Relaxed surfaces of HfPtPd4Au4 (Cmmm)

Miller indices refer to the conventional cell with roughly a = 4.0 Å, b = 20.4 Å, c = 4.0 Å. A slab's termination, or an adsorbate's site, needn't be the most stable one. Unless it was free, the lattice is the bulk crystal's, which may come from another functional.

A (010) slab (8 Au, 2 Hf, 8 Pd and 2 Pt atoms), relaxed in r2SCAN:
20
Lattice="4.0102 0 0 0 4.0704 0 0 0 32.9637" pbc="T T F"
Au 0 0 7.501
Au 2.005 2.035 7.573
Pd 2.005 0 9.554
Pd 0 2.035 9.553
Hf 0 0 11.452
Pt 2.005 2.035 11.476
Pd 2.005 0 13.393
Pd 0 2.035 13.398
Au 0 0 15.438
Au 2.005 2.035 15.395
Au 0 2.035 17.526
Au 2.005 0 17.568
Pd 0 0 19.565
Pd 2.005 2.035 19.571
Pt 2.005 0 21.487
Hf 0 2.035 21.512
Pd 0 0 23.41
Pd 2.005 2.035 23.41
Au 2.005 0 25.39
Au 0 2.035 25.462
